Relaxed point defects in LaBiO3 (R3c)

Each is one defect in a periodic cell, named by the atoms that it adds and removes. Nearby atoms may have rearranged, and its site needn't be the most stable one. Unless it was free, the lattice is the bulk crystal's, which may come from another functional.

Ca in place of one La atom (Bi12CaLa11O36, charge +1), loosely relaxed in r2SCAN:
60
Lattice="-3.1715 1.8311 -9.8322 -6.343 -7.3243 -4.9161 -9.5145 5.4932 0" pbc="T T T"
Ca -18.976 0.036 -14.683
O -10.361 -3.983 -12.905
O -13.518 -1.455 -12.938
O -16.997 0.356 -12.846
La -9.47 -1.854 -12.38
La -15.816 -1.77 -12.321
Bi -9.604 -5.434 -11.456
Bi -12.652 -0.12 -11.422
O -8.765 -0.37 -10.554
O -11.815 2.281 -10.558
O -8.738 -3.229 -10.476
O -11.325 -1.76 -10.533
O -11.865 5.228 -10.52
O -14.961 -0.364 -10.425
O -14.358 3.73 -10.415
La -15.863 1.863 -10.055
La -9.543 1.819 -9.971
Bi -6.325 3.564 -9.136
Bi -12.617 3.762 -9.059
Bi -15.837 -1.81 -9.006
Bi -9.512 -1.793 -9.027
O -7.298 -5.064 -8.187
O -11.033 -3.733 -8.108
O -7.184 -2.158 -8.105
O -10.447 0.464 -8.068
O -14.225 1.748 -8.106
O -7.772 1.675 -8.085
O -10.177 3.374 -8.103
O -13.471 -2.174 -8.042
O -3.928 0.423 -8.019
La -6.261 -0.061 -7.45
La -12.721 0.021 -7.469
Bi -6.391 -3.716 -6.69
Bi -9.454 1.851 -6.655
O -8.795 -4.045 -5.673
O -8.017 -0.084 -5.597
O -14.367 -0.047 -5.553
O -5.421 1.474 -5.599
O -8.602 4.094 -5.591
O -11.178 5.439 -5.585
O -5.449 -1.482 -5.549
O -11.835 -1.443 -5.523
O -11.895 1.451 -5.546
La -9.533 -1.89 -4.997
La -12.645 3.661 -4.977
La -6.352 3.651 -5.004
Bi -12.727 -0.01 -4.156
Bi -6.371 -0.046 -4.128
O -7.877 -1.807 -3.169
O -7.306 2.236 -3.17
O -3.921 -3.783 -3.098
O -3.982 -0.481 -3.132
O -10.852 -0.234 -3.099
O -11.037 3.601 -3.106
La -3.229 1.828 -2.649
La -9.592 1.816 -2.525
Bi -6.444 3.64 -1.689
Bi -3.016 -1.672 -1.539
O -2.175 0.294 -0.753
O -4.806 1.63 -0.78

Ca in place of one La atom (Bi12CaLa11O36, atomic moments summing to 0.9 μB), loosely relaxed in r2SCAN:
60
Lattice="-3.1715 1.8311 -9.8322 -6.343 -7.3243 -4.9161 -9.5145 5.4932 0" pbc="T T T"
Ca -9.498 -5.475 -14.704
O -10.354 -3.971 -12.919
O -13.554 -1.439 -12.926
O -17.218 0.134 -12.89
La -9.523 -1.818 -12.356
La -15.827 -1.806 -12.341
Bi -9.521 -5.447 -11.516
Bi -12.71 -0.004 -11.474
O -8.653 -3.239 -10.485
O -11.226 -1.832 -10.5
O -15.029 -0.337 -10.464
O -8.731 -0.349 -10.521
O -11.784 2.279 -10.549
O -14.361 3.677 -10.463
O -11.872 5.219 -10.528
La -12.67 -3.657 -9.924
La -9.523 1.823 -9.934
La -15.854 1.862 -9.928
Bi -6.297 3.566 -9.109
Bi -12.631 3.769 -9.078
Bi -15.849 -1.819 -9.024
Bi -9.517 -1.817 -9.038
O -7.27 -5.084 -8.098
O -11.006 -3.734 -8.078
O -13.459 -2.167 -8.054
O -7.144 -2.17 -8.055
O -7.803 1.702 -8.059
O -14.202 1.75 -8.052
O -10.241 3.35 -8.066
O -10.431 0.428 -8.043
O -3.98 0.396 -8.018
La -12.708 0.013 -7.446
La -6.291 -0.042 -7.439
Bi -6.365 -3.721 -6.611
Bi -9.479 1.829 -6.623
O -8.756 -4.038 -5.616
O -5.46 -1.461 -5.553
O -8.045 -0.079 -5.576
O -14.402 -0.046 -5.57
O -11.9 1.47 -5.564
O -5.526 1.472 -5.586
O -8.601 4.087 -5.586
O -11.183 5.434 -5.581
O -11.832 -1.447 -5.538
La -9.536 -1.872 -4.974
La -12.674 3.664 -4.996
Bi -12.761 0.002 -4.144
Bi -6.365 -0.007 -4.134
O -7.273 2.245 -3.164
O -3.991 -3.471 -3.105
O -7.873 -1.845 -3.136
O -3.974 -0.421 -3.142
O -10.501 -0.329 -3.085
O -11.014 3.595 -3.145
La -3.202 1.811 -2.575
La -9.538 1.834 -2.538
Bi -6.405 3.659 -1.691
Bi -3.085 -1.777 -1.627
O -2.222 0.315 -0.715
O -4.835 1.686 -0.729

Ca in place of one La atom (Bi26CaLa25O78, charge -1), relaxed in r2SCAN:
130
Lattice="-12.686 3.6621 -4.9161 -9.5145 -9.1553 4.9161 -3.1715 12.8175 4.9161" pbc="T T T"
Ca -12.686 3.66 -4.887
O -13.583 2.206 -3.102
O -10.981 3.608 -3.106
O -13.499 5.164 -3.103
La -15.854 1.815 -2.522
La -9.506 1.837 -2.522
La -12.7 7.324 -2.523
Bi -12.686 3.659 -1.715
O -18.279 -2.181 -0.686
O -8.608 0.394 -0.655
O -4.833 1.741 -0.684
O -17.555 1.762 -0.656
O -11.185 1.754 -0.657
O -15.09 3.312 -0.657
O -11.786 5.915 -0.656
O -11.898 8.825 -0.657
O -14.948 11.425 -0.687
O -14.981 0.391 -0.647
O -8.708 3.306 -0.648
O -14.371 7.283 -0.648
La -19.042 -0.016 -0.069
La -12.693 0.001 -0.079
La -6.323 -0.004 -0.069
La -15.852 5.496 -0.079
La -9.514 5.484 -0.079
La -12.693 11.003 -0.07
Bi -19.126 -3.696 0.754
Bi -12.681 -3.668 0.791
Bi -15.872 1.83 0.793
Bi -9.508 1.816 0.794
Bi -3.093 1.76 0.755
Bi -19.035 7.319 0.79
Bi -12.68 7.335 0.793
Bi -6.343 7.328 0.791
Bi -15.836 12.916 0.752
O -14.165 -5.553 1.798
O -16.658 -4.029 1.815
O -10.307 -4.021 1.789
O -19.943 -1.429 1.797
O -13.589 -1.434 1.791
O -7.235 -1.44 1.803
O -17.357 -0.074 1.792
O -11.009 -0.08 1.793
O -4.652 -0.081 1.797
O -19.831 1.489 1.803
O -13.479 1.482 1.793
O -7.121 1.483 1.794
O -16.763 4.075 1.794
O -10.405 4.064 1.795
O -4.042 4.067 1.815
O -20.529 5.435 1.785
O -14.179 5.434 1.793
O -7.825 5.425 1.791
O -16.649 6.988 1.792
O -10.291 6.983 1.794
O -3.97 6.988 1.797
O -19.926 9.547 1.797
O -13.585 9.57 1.792
O -7.227 9.562 1.788
O -17.361 10.942 1.814
O -10.997 10.928 1.801
O -13.467 12.489 1.798
La -15.873 -1.853 2.381
La -9.52 -1.861 2.39
La -19.049 3.675 2.391
La -12.689 3.66 2.389
La -6.319 3.657 2.38
La -15.868 9.174 2.381
La -9.493 9.16 2.391
Bi -9.512 -5.56 3.244
Bi -19.04 -0.005 3.247
Bi -12.692 -0.009 3.246
Bi -6.338 -0.01 3.247
Bi -22.257 5.517 3.241
Bi -15.863 5.497 3.247
Bi -9.508 5.49 3.247
Bi -12.684 10.991 3.246
Bi -6.295 11.017 3.243
Bi -15.842 -5.506 3.255
Bi -3.172 5.511 3.254
Bi -19.047 10.974 3.253
O -8.069 -7.418 4.209
O -15.075 -0.354 4.238
O -8.72 -0.356 4.248
O -11.798 2.23 4.25
O -8.017 3.602 4.237
O -11.894 5.144 4.249
O -24.591 5.201 4.209
O -14.969 7.734 4.239
O -11.193 9.105 4.25
O -5.402 13.2 4.212
O -11.873 -5.847 4.254
O -14.963 -3.268 4.259
O -8.634 -3.277 4.263
O -17.545 -1.896 4.254
O -11.206 -1.902 4.254
O -18.148 2.232 4.25
O -5.445 2.232 4.253
O -20.721 3.619 4.262
O -14.371 3.607 4.25
O -18.246 5.158 4.254
O -5.549 5.152 4.258
O -21.325 7.71 4.253
O -8.609 7.724 4.256
O -17.549 9.097 4.259
O -4.861 9.119 4.25
O -15.07 10.645 4.253
O -8.707 10.638 4.263
La -15.864 1.827 4.83
La -9.509 1.826 4.828
La -12.686 7.328 4.83
La -12.685 -3.679 4.857
La -19.042 7.329 4.858
La -6.329 7.331 4.857
Bi -9.519 -1.836 5.704
Bi -19.029 3.664 5.706
Bi -12.688 3.658 5.719
Bi -9.511 9.151 5.706
O -11.002 -3.71 6.719
O -10.414 0.406 6.687
O -14.182 1.763 6.665
O -16.645 3.319 6.69
O -10.296 3.317 6.666
O -19.911 5.885 6.72
O -13.584 5.899 6.668
O -11.006 7.253 6.688
O -7.148 8.805 6.719
La -12.682 0.015 7.292
La -15.847 5.477 7.294
La -9.531 5.486 7.292

One interstitial He atom (Bi10HeLa10O30), relaxed in r2SCAN with the lattice free:
51
Lattice="-0.0025 -7.3603 -5.0758 3.1848 1.8011 -10.0919 15.843 5.4743 -15.1508" pbc="T T T"
O 16.557 -0.435 -25.965
O 18.063 5.914 -23.456
O 14.819 0.435 -23.441
Bi 15.825 1.771 -22.073
O 13.558 -1.437 -20.919
O 13.472 1.438 -20.846
O 16.708 4.024 -20.714
La 15.818 -1.857 -20.355
Bi 12.704 -0.056 -19.455
Bi 15.76 5.459 -19.429
O 15.09 -0.371 -18.487
O 8.555 -3.279 -18.399
O 11.153 -1.993 -18.387
O 11.733 2.225 -18.375
O 14.31 3.557 -18.437
La 15.851 1.811 -17.974
Bi 9.462 -1.885 -16.984
Bi 12.669 3.599 -16.971
O 14.162 1.6 -16.093
O 10.27 3.304 -15.859
O 7.088 -2.177 -15.772
O 10.368 0.402 -15.846
La 12.638 -0.063 -15.294
La 6.358 0.01 -15.001
Bi 6.34 -3.698 -14.397
Bi 9.534 1.845 -14.412
O 11.986 1.517 -13.402
O 8.701 -4.036 -13.339
O 5.516 -1.44 -13.21
O 7.999 0.007 -13.143
La 9.427 -1.848 -12.682
La 12.662 3.663 -12.657
Bi 3.157 -5.54 -11.98
Bi 6.292 -0.017 -11.737
O 4.149 -3.237 -10.989
O 3.836 -0.343 -10.964
O 7.822 -1.922 -10.78
O 7.212 2.269 -10.752
O 10.944 3.549 -10.81
La 6.351 -3.687 -10.213
La 9.468 1.801 -10.199
Bi 3.161 -1.894 -9.632
O 1.61 -3.907 -8.388
O 5.546 -2.189 -8.338
O 4.809 1.659 -8.32
La 3.126 -5.532 -7.63
La 6.3 -0.046 -7.637
He 2.558 -2.014 -7.183
O 1.454 -5.54 -5.735
O 4.633 -0.059 -5.688
O 2.316 -0.337 -3.066

N in place of one O atom (Bi12La12NO35, charge -1), loosely relaxed in r2SCAN:
60
Lattice="-3.1715 1.8311 -9.8322 -6.343 -7.3243 -4.9161 -9.5145 5.4932 0" pbc="T T T"
Bi -12.509 -3.686 -13.88
N -10.474 -3.94 -12.952
O -17.379 -0.058 -12.984
O -13.53 -1.422 -12.89
La -15.86 -1.811 -12.363
La -9.513 -1.779 -12.326
Bi -9.628 -5.404 -11.548
Bi -12.687 0.029 -11.451
O -8.647 -3.242 -10.477
O -15.096 -0.34 -10.5
O -8.665 -0.334 -10.455
O -11.767 2.24 -10.508
O -14.369 3.577 -10.476
O -11.903 5.121 -10.494
O -11.19 -1.769 -10.435
La -12.652 -3.607 -9.947
La -15.889 1.816 -9.894
La -9.478 1.852 -9.913
Bi -9.505 -1.802 -9.003
Bi -12.69 3.656 -9.032
O -10.987 -3.702 -8.089
O -13.449 -2.15 -8.113
O -4.085 0.34 -8.067
O -14.179 1.741 -8.052
O -7.235 -5.101 -8.022
O -7.126 -2.194 -8.018
O -10.394 0.402 -8.009
O -7.822 1.739 -8.016
O -10.263 3.326 -8.045
La -12.675 -0.027 -7.45
La -6.344 -0.026 -7.433
Bi -6.339 -3.705 -6.574
Bi -9.497 1.839 -6.579
O -8.708 -4.011 -5.57
O -11.768 -1.422 -5.558
O -5.464 -1.421 -5.557
O -14.372 -0.091 -5.609
O -11.918 1.488 -5.581
O -5.569 1.491 -5.583
O -8.57 4.077 -5.602
O -11.133 5.341 -5.589
O -8.04 -0.062 -5.541
La -12.678 3.672 -4.999
La -9.516 -1.843 -4.94
Bi -12.702 -0.003 -4.128
Bi -6.343 0.027 -4.117
Bi -9.486 5.463 -4.134
O -7.259 2.269 -3.184
O -4.053 -3.269 -3.119
O -7.835 -1.835 -3.073
O -3.937 -0.366 -3.138
O -10.338 -0.337 -3.099
O -10.985 3.572 -3.124
La -9.51 1.815 -2.533
La -3.2 1.819 -2.521
Bi -3.154 -1.84 -1.671
Bi -6.312 3.59 -1.697
O -5.022 1.763 -0.913
O -2.3 0.377 -0.701
La -9.522 5.476 -0.08

N in place of one O atom (Bi12La12NO35, charge +1), loosely relaxed in r2SCAN:
60
Lattice="-3.1715 1.8311 -9.8322 -6.343 -7.3243 -4.9161 -9.5145 5.4932 0" pbc="T T T"
Bi -12.542 -3.596 -14.03
N -10.183 -3.906 -13.24
O -17.313 -0.171 -13.057
O -13.544 -1.405 -13.048
La -9.419 -1.691 -12.411
Bi -9.424 -5.436 -11.618
Bi -12.669 -0.073 -11.51
O -8.594 -3.251 -10.58
O -15.081 -0.384 -10.595
O -11.239 -1.79 -10.512
O -8.643 -0.307 -10.483
O -14.329 3.565 -10.476
O -11.794 2.109 -10.439
O -11.819 4.998 -10.45
La -12.654 -3.652 -9.873
La -15.821 1.778 -9.941
La -9.453 1.859 -9.897
Bi -9.459 -1.836 -9.09
Bi -12.68 3.533 -9
O -7.28 -5.095 -8.109
O -4.108 0.426 -8.129
O -14.161 1.612 -8.108
O -10.994 -3.654 -8.042
O -7.139 -2.181 -8.032
O -13.525 -2.148 -7.965
O -10.288 0.34 -7.995
O -7.805 1.819 -7.965
O -10.298 3.26 -8.049
La -12.526 -0.024 -7.558
La -9.482 5.429 -7.509
La -6.325 0.012 -7.424
Bi -12.652 -3.678 -6.552
Bi -6.42 -3.675 -6.635
Bi -9.433 1.861 -6.552
O -8.676 -3.929 -5.672
O -5.487 -1.458 -5.557
O -11.906 -1.386 -5.578
O -8.034 0.004 -5.556
O -12.233 1.377 -5.603
O -5.515 1.506 -5.578
O -8.572 4.025 -5.61
O -11.183 5.36 -5.628
La -9.545 -1.78 -5.034
La -12.7 3.648 -4.971
O -5.995 -5.23 -4.341
Bi -9.518 5.479 -4.178
Bi -6.338 0.028 -4.119
Bi -12.568 -0.013 -3.965
O -7.876 -1.804 -3.171
O -10.458 -0.262 -3.195
O -3.899 -3.282 -3.052
O -3.962 -0.405 -3.121
O -7.191 2.237 -3.109
O -10.905 3.615 -3.083
La -3.208 1.807 -2.608
La -9.462 1.823 -2.492
Bi -3.103 -1.831 -1.634
O -2.257 0.446 -0.778
O -4.832 1.795 -0.728
La -9.577 5.293 -0.15

N in place of one O atom (Bi12La12NO35, charge +3, atomic moments summing to 1.5 μB), loosely relaxed in r2SCAN:
60
Lattice="-3.1715 1.8311 -9.8322 -6.343 -7.3243 -4.9161 -9.5145 5.4932 0" pbc="T T T"
O -13.66 -1.47 -13.082
O -17.417 0.049 -12.952
La -9.156 -1.595 -12.527
N -10.995 -3.531 -12.1
Bi -12.756 -0.116 -11.576
O -11.236 -2.601 -11.253
O -8.487 -3.144 -10.674
O -8.891 -0.355 -10.586
O -15.013 -0.313 -10.637
O -14.329 3.736 -10.416
O -11.762 5.066 -10.367
O -11.948 2.129 -10.339
La -15.757 1.873 -10.012
La -9.609 1.816 -9.892
Bi -6.483 3.72 -9.171
Bi -9.234 -1.877 -9.048
Bi -15.761 -1.747 -9.043
Bi -12.691 3.605 -8.929
O -7.273 -4.986 -8.195
O -7.239 -2.03 -8.152
O -11.061 -3.701 -8.133
O -14.194 1.773 -8.06
O -7.815 1.78 -8.058
O -13.581 -2.158 -8.04
O -10.342 0.307 -8.008
O -4.081 0.709 -8.01
O -10.349 3.265 -8.016
La -9.525 -5.469 -7.55
La -9.569 5.476 -7.496
La -12.648 0.002 -7.446
La -6.305 0.073 -7.382
Bi -12.623 -3.664 -6.56
Bi -6.354 -3.72 -6.63
Bi -9.523 1.783 -6.582
Bi -3.028 1.722 -6.413
O -8.836 -3.976 -5.714
O -11.844 -1.422 -5.6
O -11.857 1.466 -5.587
O -8.717 4.086 -5.584
O -11.286 5.532 -5.648
O -5.421 -1.585 -5.457
O -7.968 -0.037 -5.544
O -14.49 0.078 -5.492
O -5.474 1.368 -5.448
La -9.493 -1.812 -5.05
La -6.54 3.408 -4.872
La -12.615 3.65 -4.936
Bi -6.326 -0.117 -4.051
Bi -12.657 -0.003 -4.122
O -7.833 -2.012 -3.211
O -3.753 -3.231 -3.058
O -3.913 -0.358 -3.107
O -10.324 -0.405 -3.031
O -7.269 2.166 -3.015
O -10.822 3.803 -2.96
La -9.528 1.824 -2.418
Bi -2.992 -1.653 -1.576
O -2.155 0.485 -0.71
O -4.944 1.757 -0.748
La -9.409 5.367 -0.146

N in place of one O atom (Bi12La12NO35, atomic moments summing to 0.7 μB), loosely relaxed in r2SCAN:
60
Lattice="-3.1715 1.8311 -9.8322 -6.343 -7.3243 -4.9161 -9.5145 5.4932 0" pbc="T T T"
Bi -12.607 -3.656 -13.948
N -10.46 -3.945 -12.951
O -17.412 -0.03 -12.984
O -13.523 -1.523 -12.926
La -15.873 -1.811 -12.374
La -9.509 -1.741 -12.303
Bi -12.696 -0.005 -11.47
O -8.655 -3.244 -10.482
O -15.09 -0.352 -10.521
O -11.785 2.193 -10.485
O -14.367 3.569 -10.501
O -11.892 5.1 -10.503
O -11.197 -1.794 -10.419
O -8.675 -0.323 -10.433
La -12.664 -3.631 -9.934
La -15.883 1.816 -9.913
La -9.494 1.849 -9.871
Bi -9.496 -1.818 -8.995
Bi -12.704 3.637 -9.038
O -10.993 -3.739 -8.057
O -4.099 0.362 -8.076
O -14.168 1.737 -8.059
O -7.231 -5.099 -8.035
O -13.451 -2.179 -8.048
O -7.12 -2.193 -8.041
O -10.358 0.42 -8.011
O -7.795 1.84 -8.002
O -10.302 3.33 -8.019
La -12.654 -0.011 -7.455
La -6.369 -0.013 -7.46
Bi -6.319 -3.691 -6.589
Bi -3.275 1.84 -6.598
Bi -9.492 1.864 -6.557
O -8.705 -4.009 -5.573
O -11.785 -1.444 -5.575
O -5.444 -1.419 -5.594
O -14.372 -0.081 -5.609
O -8.034 -0.065 -5.57
O -11.901 1.476 -5.587
O -5.562 1.492 -5.602
O -8.586 4.069 -5.59
O -11.149 5.36 -5.586
La -9.514 -1.841 -4.965
La -12.678 3.659 -4.994
Bi -12.706 -0.004 -4.137
Bi -6.334 0.011 -4.136
Bi -9.5 5.47 -4.138
O -4.058 -3.27 -3.12
O -7.834 -1.85 -3.089
O -10.333 -0.379 -3.116
O -3.952 -0.354 -3.125
O -7.225 2.225 -3.139
O -10.977 3.573 -3.126
La -9.502 1.794 -2.529
La -3.158 1.817 -2.525
Bi -3.144 -1.838 -1.673
Bi -6.327 3.646 -1.688
O -2.273 0.382 -0.701
O -4.834 1.792 -0.643
La -9.509 5.442 -0.123

N in place of one O atom (Bi12La12NO35, charge +2, atomic moments summing to 0.8 μB), loosely relaxed in r2SCAN:
60
Lattice="-3.1715 1.8311 -9.8322 -6.343 -7.3243 -4.9161 -9.5145 5.4932 0" pbc="T T T"
Bi -12.759 -3.577 -14.021
O -13.659 -1.472 -13.073
O -17.448 0.067 -12.966
La -9.316 -1.703 -12.501
N -11.105 -3.466 -11.921
Bi -12.736 -0.122 -11.585
O -11.18 -2.385 -11.063
O -8.469 -3.192 -10.62
O -8.845 -0.362 -10.572
O -15.037 -0.344 -10.627
O -14.323 3.674 -10.465
O -11.88 2.146 -10.369
O -11.789 5.076 -10.418
La -15.755 1.837 -9.986
La -9.546 1.818 -9.875
Bi -9.255 -1.898 -9.062
Bi -15.732 -1.793 -9.068
Bi -12.681 3.596 -8.972
O -7.228 -5.034 -8.153
O -11.015 -3.748 -8.152
O -13.54 -2.134 -8.106
O -7.236 -2.055 -8.139
O -14.168 1.778 -8.065
O -10.335 0.345 -7.993
O -4.112 0.718 -8.031
O -7.802 1.819 -8.006
O -10.352 3.283 -8.017
La -9.484 -5.501 -7.492
La -9.6 5.503 -7.514
La -12.634 0.009 -7.443
La -6.314 0.058 -7.372
Bi -12.627 -3.683 -6.649
Bi -6.346 -3.715 -6.616
Bi -9.518 1.825 -6.556
Bi -3.095 1.766 -6.421
O -8.774 -3.952 -5.681
O -11.312 5.546 -5.662
O -11.853 -1.404 -5.597
O -11.885 1.487 -5.58
O -8.686 4.085 -5.64
O -5.447 -1.571 -5.487
O -7.983 -0.023 -5.528
O -14.493 0.069 -5.497
O -5.431 1.296 -5.444
La -9.518 -1.797 -5.057
La -6.414 3.438 -5.039
La -12.645 3.667 -4.939
Bi -12.688 0.018 -4.117
Bi -6.326 -0.111 -4.038
O -7.865 -1.987 -3.215
O -3.853 -3.244 -3.067
O -3.917 -0.363 -3.089
O -7.248 2.172 -3.088
O -10.327 -0.407 -3.047
O -10.871 3.715 -3.018
La -9.504 1.803 -2.471
Bi -3.041 -1.75 -1.607
O -2.159 0.479 -0.687
O -4.907 1.787 -0.698
La -9.437 5.372 -0.155

Hg in place of one Bi atom (Bi11HgLa12O36, charge -1), relaxed in r2SCAN:
60
Lattice="-3.1715 1.8311 -9.8322 -6.343 -7.3243 -4.9161 -9.5145 5.4932 0" pbc="T T T"
Bi -12.66 -3.65 -13.99
O -10.476 -3.905 -13.054
O -17.178 0.033 -13.046
O -13.587 -1.394 -12.95
La -9.526 -1.901 -12.33
La -15.864 -1.767 -12.323
Bi -12.649 0.033 -11.499
O -11.717 2.212 -10.597
O -11.215 -1.859 -10.461
O -8.694 -0.409 -10.465
O -14.375 3.536 -10.54
O -11.914 5.146 -10.537
O -8.722 -3.382 -10.409
O -15.043 -0.345 -10.437
La -12.669 -3.666 -9.926
La -6.394 -3.692 -9.9
La -9.482 1.821 -9.914
La -3.182 1.832 -9.715
Bi -12.718 3.693 -9.075
Bi -15.843 -1.819 -8.979
Bi -9.541 -1.835 -8.991
O -4.097 0.194 -8.153
O -11.022 -3.704 -8.061
O -13.471 -2.155 -8.076
O -10.414 0.418 -8.057
O -14.23 1.774 -8.053
O -7.249 -5.091 -8.03
O -7.159 -2.161 -8.025
O -7.81 1.757 -8.021
O -10.261 3.36 -8.042
La -12.697 0.031 -7.47
La -6.312 -0.002 -7.413
Bi -6.367 -3.686 -6.576
Bi -9.543 1.863 -6.6
Hg -3.179 1.804 -6.4
O -11.917 1.561 -5.679
O -8.776 -3.984 -5.638
O -11.754 -1.384 -5.628
O -14.382 -0.046 -5.602
O -5.467 -1.445 -5.538
O -7.983 -0.016 -5.529
O -5.396 1.476 -5.494
O -8.668 4.074 -5.542
O -11.26 5.565 -5.496
La -9.498 -1.808 -4.988
La -12.688 3.69 -5
Bi -12.702 -0.021 -4.153
Bi -6.311 -0.022 -4.075
O -7.227 2.266 -3.159
O -11.019 3.573 -3.162
O -4.079 -3.277 -3.101
O -7.8 -1.926 -3.122
O -3.984 -0.377 -3.099
O -10.276 -0.344 -3.145
La -9.494 1.822 -2.559
La -3.206 1.818 -2.568
Bi -3.152 -1.862 -1.67
Bi -6.351 3.661 -1.681
O -4.911 1.76 -0.774
O -2.287 0.411 -0.699

Hg in place of one Bi atom (Bi11HgLa12O36, charge +1), loosely relaxed in r2SCAN:
60
Lattice="-3.1715 1.8311 -9.8322 -6.343 -7.3243 -4.9161 -9.5145 5.4932 0" pbc="T T T"
La -9.448 -5.424 -14.579
Bi -12.658 -3.664 -14.03
O -10.486 -3.726 -13.241
O -16.86 0.39 -12.987
O -13.579 -1.466 -12.927
La -9.465 -1.889 -12.381
La -15.889 -1.76 -12.272
Bi -12.635 -0.171 -11.431
Bi -6.21 0.079 -11.394
Hg -9.569 -5.385 -11.245
O -11.327 -1.803 -10.519
O -8.728 -0.463 -10.499
O -11.799 2.231 -10.461
O -8.809 -3.447 -10.445
O -14.968 -0.366 -10.397
O -14.363 3.681 -10.398
O -11.874 5.183 -10.396
La -15.889 1.819 -9.987
La -9.497 1.786 -9.916
Bi -9.531 -1.823 -8.982
Bi -12.64 3.658 -8.995
Bi -15.824 -1.802 -8.949
O -7.281 -5.082 -8.103
O -11.044 -3.728 -8.065
O -7.207 -2.139 -8.085
O -14.242 1.757 -8.088
O -13.473 -2.173 -8.025
O -10.396 0.368 -8.038
O -7.787 1.677 -8.03
O -10.235 3.337 -8.04
O -3.897 0.471 -7.871
La -12.71 0.008 -7.507
La -6.235 -0.015 -7.371
Bi -6.396 -3.685 -6.654
Bi -9.467 1.828 -6.605
O -8.86 -4.023 -5.707
O -11.767 -1.346 -5.602
O -14.319 0.006 -5.578
O -11.896 1.535 -5.594
O -5.451 -1.481 -5.508
O -8.001 -0.084 -5.542
O -8.66 4.08 -5.546
O -11.205 5.556 -5.492
O -5.505 1.455 -5.437
La -9.517 -1.846 -4.99
La -6.372 3.627 -4.964
La -12.648 3.743 -4.989
Bi -12.626 0.059 -4.203
Bi -6.359 -0.05 -4.062
O -10.716 -0.192 -3.187
O -3.879 -3.763 -3.071
O -7.89 -1.906 -3.146
O -3.997 -0.498 -3.112
O -7.3 2.245 -3.086
O -11.013 3.602 -3.09
La -3.246 1.797 -2.625
La -9.563 1.826 -2.463
Bi -6.355 3.613 -1.653
O -4.906 1.651 -0.837
O -2.233 0.255 -0.724

Hg in place of one Bi atom (Bi11HgLa12O36, atomic moments summing to 0.9 μB), relaxed in r2SCAN:
60
Lattice="-3.1715 1.8311 -9.8322 -6.343 -7.3243 -4.9161 -9.5145 5.4932 0" pbc="T T T"
Bi -12.709 -3.615 -14
O -10.695 -3.888 -12.997
O -13.53 -1.574 -12.958
O -17.286 0.068 -12.978
La -9.539 -1.902 -12.312
La -15.888 -1.759 -12.322
Bi -12.617 0.019 -11.49
O -11.717 2.146 -10.62
O -14.372 3.498 -10.573
O -11.936 5.146 -10.557
O -15.048 -0.356 -10.468
O -8.688 -0.388 -10.455
O -8.73 -3.367 -10.423
O -11.205 -1.828 -10.442
La -12.645 -3.673 -9.964
La -15.916 1.787 -9.913
La -9.499 1.823 -9.894
La -3.218 1.811 -9.718
Bi -12.748 3.692 -9.088
Bi -15.82 -1.82 -8.984
Bi -9.519 -1.839 -8.986
O -4.124 0.166 -8.198
O -11.026 -3.715 -8.074
O -13.459 -2.127 -8.104
O -14.208 1.751 -8.053
O -7.253 -5.088 -8.038
O -7.133 -2.146 -8.044
O -10.325 0.446 -8.033
O -7.688 1.971 -7.974
O -10.286 3.375 -8.024
La -12.651 0.038 -7.455
La -6.306 0.023 -7.415
Bi -6.348 -3.676 -6.597
Bi -12.719 -3.635 -6.636
Bi -9.533 1.93 -6.558
Hg -3.17 1.763 -6.362
O -8.789 -3.978 -5.639
O -11.767 -1.408 -5.62
O -5.458 -1.434 -5.556
O -14.39 -0.05 -5.58
O -11.863 1.546 -5.648
O -8.667 4.08 -5.556
O -7.973 0.01 -5.542
O -5.341 1.47 -5.493
O -11.247 5.534 -5.505
La -9.483 -1.787 -5.011
La -12.683 3.688 -4.992
Bi -12.716 -0.015 -4.143
Bi -6.297 -0.023 -4.081
O -10.29 -0.421 -3.162
O -7.243 2.273 -3.192
O -11.012 3.555 -3.163
O -4.091 -3.298 -3.103
O -7.789 -1.931 -3.131
O -3.981 -0.382 -3.091
La -9.503 1.792 -2.579
La -3.196 1.819 -2.579
Bi -3.151 -1.883 -1.676
O -2.319 0.421 -0.669
O -4.9 1.788 -0.712

Ba in place of one La atom (BaBi12La11O36, charge -1), loosely relaxed in r2SCAN:
60
Lattice="-3.1715 1.8311 -9.8322 -6.343 -7.3243 -4.9161 -9.5145 5.4932 0" pbc="T T T"
O -13.626 -1.406 -12.992
O -10.451 -3.989 -12.891
O -17.283 0.04 -12.915
La -9.527 -1.864 -12.369
La -15.878 -1.808 -12.393
Bi -12.68 -0.009 -11.5
O -8.607 -3.232 -10.495
O -11.188 -1.865 -10.477
O -15.071 -0.328 -10.519
O -8.726 -0.329 -10.512
O -11.816 2.09 -10.462
O -14.35 3.603 -10.485
O -11.716 4.926 -10.486
La -12.654 -3.66 -9.907
La -15.853 1.834 -9.909
La -9.521 1.834 -9.888
Bi -15.823 -1.825 -9.074
Bi -9.492 -1.823 -9.041
Bi -12.663 3.617 -9.018
Bi -6.408 3.655 -9.032
O -10.991 -3.717 -8.069
O -7.126 -2.157 -8.074
O -14.196 1.757 -8.057
O -7.812 1.768 -8.069
O -7.239 -5.125 -8.013
O -13.503 -2.125 -8.043
O -4.02 0.293 -7.992
O -10.376 0.4 -8.004
O -10.309 3.304 -8.011
La -6.322 0.001 -7.468
La -12.662 0.021 -7.42
Bi -3.173 1.824 -6.666
Bi -6.335 -3.65 -6.585
Bi -9.494 1.835 -6.559
O -8.752 -4.029 -5.595
O -5.45 -1.455 -5.592
O -11.809 -1.391 -5.569
O -8.029 -0.108 -5.606
O -14.273 0.207 -5.573
O -5.585 1.464 -5.585
O -11.762 1.551 -5.557
O -8.575 4.088 -5.613
O -11.179 5.411 -5.599
La -9.538 -1.852 -4.991
La -12.672 3.677 -4.987
Bi -6.356 -0.022 -4.147
Bi -12.673 0.064 -4.108
O -4.07 -3.259 -3.139
O -7.836 -1.942 -3.141
O -3.992 -0.356 -3.145
O -10.253 -0.336 -3.118
O -7.221 2.234 -3.145
O -10.974 3.636 -3.074
La -9.503 1.822 -2.498
La -3.197 1.824 -2.524
Bi -3.202 -1.818 -1.664
Bi -6.346 3.637 -1.663
O -2.558 0.368 -0.674
O -4.983 1.859 -0.674
Ba -9.517 5.493 -0.342
